Relaxed structures: Im-3m Ta(110) on Pm-3n V3Sb(110)

9 cells of Ta(110) on 2 of V3Sb(110), with [1-11] along [1-11]; the film is strained by −0.9% and −0.9% in the plane and +1.0% along its normal. The learned potential PET-MAD placed the film on the substrate, for up to three pairs of terminations. DFT then relaxed up to 6 Å on each side of the interface, with the rest of the substrate held and the rest of the film rigid, and the same atoms of each slab alone.

The interface (Sb16Ta45V48), relaxed in r2SCAN+rVV10:
109
Lattice="4.8986 6.9276 0 -4.8986 6.9276 0 0 0 38.4" pbc="T T F"
Sb 0 0.012 7.227
Sb 0 6.94 7.227
Sb -2.45 10.376 7.232
Sb 2.449 10.376 7.232
V -0.002 4.29 8.139
V -2.451 6.103 8.143
V 2.447 6.103 8.143
V -0.002 11.217 8.139
V -1.222 1.73 9.024
V 1.224 1.73 9.024
V -1.222 8.657 9.024
V 1.224 8.658 9.024
V -2.45 4.378 9.804
V 2.448 4.378 9.804
V -0.001 6.014 9.801
V -0.001 12.942 9.801
Sb 0 3.466 10.719
Sb -2.45 6.926 10.72
Sb 2.449 6.926 10.72
Sb 0 10.393 10.719
V 0 0.877 11.555
V 0 7.805 11.555
V -2.45 9.516 11.555
V 2.449 9.516 11.555
V -3.674 5.196 12.424
V -1.225 5.196 12.424
V 1.225 5.196 12.424
V 3.674 5.196 12.424
V 0 2.598 13.29
V -2.449 7.794 13.29
V 2.449 7.794 13.29
V 0 9.525 13.29
Sb 0 0 14.156
Sb -2.449 3.464 14.156
Sb 2.449 3.464 14.156
Sb 0 6.928 14.156
V 0 4.331 15.028
V -2.444 6.054 15.01
V 2.444 6.052 15.009
V 0 11.282 14.993
V -1.225 8.647 15.866
V 1.222 8.648 15.866
V 3.678 8.649 15.856
V -3.678 8.65 15.856
V -0.001 6.037 16.747
V -2.443 4.295 16.78
V 2.441 4.295 16.778
V -0.001 13.029 16.764
Sb -0.001 10.425 17.497
Sb -0.001 3.412 17.58
Sb -2.459 6.913 17.562
Sb 2.455 6.912 17.561
V -0.002 7.824 18.493
V -2.397 9.549 18.612
V 2.396 9.546 18.612
V -0.004 0.708 18.855
V -3.612 5.149 19.337
V 3.608 5.147 19.334
V -1.232 5.112 19.411
V 1.228 5.114 19.41
V -0.001 9.813 20.019
V -0.004 2.549 20.078
V -2.063 7.636 20.068
V 2.062 7.637 20.068
Ta -0.003 12.577 21.723
Ta -1.799 10.326 21.753
Ta 1.796 10.326 21.753
Ta -1.814 5.822 21.939
Ta 1.81 5.822 21.938
Ta -0.001 7.97 21.872
Ta -3.467 8.122 22.033
Ta 3.463 8.123 22.038
Ta -0.002 3.748 22.081
Ta -0.002 10.363 24.216
Ta -1.676 3.481 24.313
Ta 1.672 3.481 24.312
Ta -3.312 5.759 24.262
Ta -0.002 5.788 24.315
Ta 3.307 5.759 24.263
Ta -1.626 8.081 24.297
Ta 1.62 8.08 24.298
Ta -0.002 1.162 24.353
Ta -0.002 3.462 26.62
Ta -1.635 5.771 26.62
Ta 1.631 5.771 26.62
Ta -3.268 8.081 26.62
Ta -0.002 8.081 26.62
Ta 3.263 8.081 26.62
Ta -1.635 10.39 26.62
Ta 1.63 10.39 26.62
Ta -0.002 12.699 26.62
Ta -0.003 1.155 29
Ta -1.636 3.464 29
Ta 1.629 3.464 29
Ta -3.269 5.773 29
Ta -0.003 5.773 29
Ta 3.262 5.773 29
Ta -1.636 8.082 29
Ta 1.629 8.082 29
Ta -0.003 10.392 29
Ta -0.007 3.462 31.23
Ta -1.64 5.771 31.23
Ta 1.626 5.771 31.23
Ta -3.273 8.081 31.23
Ta -0.007 8.081 31.23
Ta 3.259 8.081 31.23
Ta -1.64 10.39 31.23
Ta 1.626 10.39 31.23
Ta -0.007 12.699 31.23

The strained slab of Im-3m Ta(110) alone (Ta45), relaxed in r2SCAN+rVV10:
45
Lattice="4.8986 6.9276 0 -4.8986 6.9276 0 0 0 22.4" pbc="T T F"
Ta -0.008 3.38 6.604
Ta -1.641 5.689 6.604
Ta 1.624 5.689 6.604
Ta -3.274 7.999 6.604
Ta -0.009 7.998 6.604
Ta 3.257 7.999 6.604
Ta -1.641 10.308 6.604
Ta 1.624 10.308 6.604
Ta -0.008 12.617 6.604
Ta -0.008 1.071 8.879
Ta -1.641 3.38 8.879
Ta 1.625 3.38 8.879
Ta -3.274 5.69 8.879
Ta -0.008 5.689 8.879
Ta 3.258 5.69 8.879
Ta -1.641 7.999 8.879
Ta 1.625 7.999 8.879
Ta -0.008 10.308 8.879
Ta -0.008 3.38 11.201
Ta -1.641 5.69 11.201
Ta 1.624 5.69 11.201
Ta -3.274 7.999 11.201
Ta -0.008 7.999 11.201
Ta 3.257 7.999 11.201
Ta -1.641 10.308 11.201
Ta 1.624 10.308 11.201
Ta -0.008 12.617 11.201
Ta -0.009 1.073 13.582
Ta -1.642 3.382 13.582
Ta 1.623 3.382 13.582
Ta -3.275 5.691 13.582
Ta -0.009 5.691 13.582
Ta 3.256 5.691 13.582
Ta -1.642 8.001 13.582
Ta 1.623 8.001 13.582
Ta -0.009 10.31 13.582
Ta -0.013 3.38 15.811
Ta -1.646 5.69 15.811
Ta 1.62 5.69 15.811
Ta -3.279 7.999 15.811
Ta -0.013 7.999 15.811
Ta 3.253 7.999 15.811
Ta -1.646 10.308 15.811
Ta 1.62 10.308 15.811
Ta -0.013 12.617 15.811

The interface (Sb16Ta45V48), relaxed in r2SCAN+rVV10:
109
Lattice="4.8986 6.9276 0 -4.8986 6.9276 0 0 0 38.4" pbc="T T F"
Sb 0.008 0.049 6.92
Sb 0.008 6.977 6.92
V -2.443 6.207 7.929
V 2.455 6.207 7.929
V 0.01 4.35 7.975
V 0.01 11.277 7.975
V -1.215 1.723 8.821
V -3.68 8.649 8.825
V 1.218 8.649 8.825
V -1.215 8.65 8.821
V -2.451 4.355 9.404
V 2.447 4.355 9.404
V 0.001 6.014 9.511
V 0.001 12.941 9.511
Sb -0.001 3.487 10.492
Sb -2.446 6.896 10.502
Sb 2.452 6.896 10.502
Sb -0.001 10.414 10.492
V 0.003 0.889 11.319
V 0.003 7.817 11.319
V -2.449 9.518 11.286
V 2.449 9.518 11.286
V -1.217 5.191 12.207
V 1.221 5.192 12.206
V -1.217 12.119 12.207
V 1.221 12.12 12.206
V 0 2.598 13.041
V -2.449 7.794 13.041
V 2.449 7.794 13.041
V 0 9.525 13.041
Sb 0 0 13.907
Sb -2.449 3.464 13.907
Sb 2.449 3.464 13.907
Sb 0 6.928 13.907
V 0 4.33 14.773
V -2.449 6.062 14.773
V 2.449 6.062 14.773
V 0 11.257 14.773
V -1.216 1.748 15.632
V 1.225 1.741 15.64
V -1.223 8.671 15.636
V 1.219 8.672 15.636
V -2.447 4.304 16.496
V 2.451 4.331 16.514
V 0.005 6.056 16.522
V 0 12.985 16.523
Sb -2.445 6.888 17.329
Sb 2.453 6.924 17.328
Sb 0.001 3.484 17.391
Sb 0.002 10.411 17.388
V -2.448 9.476 18.139
V 2.449 9.476 18.14
V 0.012 0.863 18.273
V -0.001 7.79 18.273
V 1.18 5.332 19.136
V 3.726 5.334 19.134
V -3.708 5.259 19.187
V -1.185 5.261 19.186
V -2.451 7.649 19.882
V 0.102 2.527 19.968
V 2.452 7.722 19.954
V -0.091 9.457 19.963
Sb 2.456 3.582 20.635
Sb 2.45 10.281 20.626
Ta -4.77 6.941 20.975
Ta -0.126 6.94 20.971
Ta 0.163 4.367 22.02
Ta -2.44 5.667 22.033
Ta 2.453 6.196 22.046
Ta -0.142 11.295 22.006
Ta -2.454 8.442 22.411
Ta -0.976 1.874 22.538
Ta 0.983 8.785 22.54
Ta 0.646 6.344 24.393
Ta 4.27 6.349 24.374
Ta 2.462 4.216 24.462
Ta 0.821 1.891 24.638
Ta -0.965 4.061 24.588
Ta -0.814 8.801 24.639
Ta 0.964 10.975 24.582
Ta -2.462 6.492 24.663
Ta 2.46 8.521 24.75
Ta -0.811 1.788 26.919
Ta -2.444 4.097 26.919
Ta 0.822 4.097 26.919
Ta -4.077 6.407 26.919
Ta -0.811 6.407 26.919
Ta 2.455 6.407 26.919
Ta -2.444 8.716 26.919
Ta 0.822 8.716 26.919
Ta -0.811 11.025 26.919
Ta 0.821 1.79 29.3
Ta -0.812 4.099 29.3
Ta 2.454 4.099 29.3
Ta -2.445 6.408 29.3
Ta 0.821 6.408 29.3
Ta 4.086 6.408 29.3
Ta -0.812 8.718 29.3
Ta 2.454 8.718 29.3
Ta 0.821 11.027 29.3
Ta -0.816 1.788 31.529
Ta -2.449 4.097 31.529
Ta 0.817 4.097 31.529
Ta -4.082 6.407 31.529
Ta -0.816 6.407 31.529
Ta 2.45 6.407 31.529
Ta -2.449 8.716 31.529
Ta 0.817 8.716 31.529
Ta -0.816 11.025 31.529
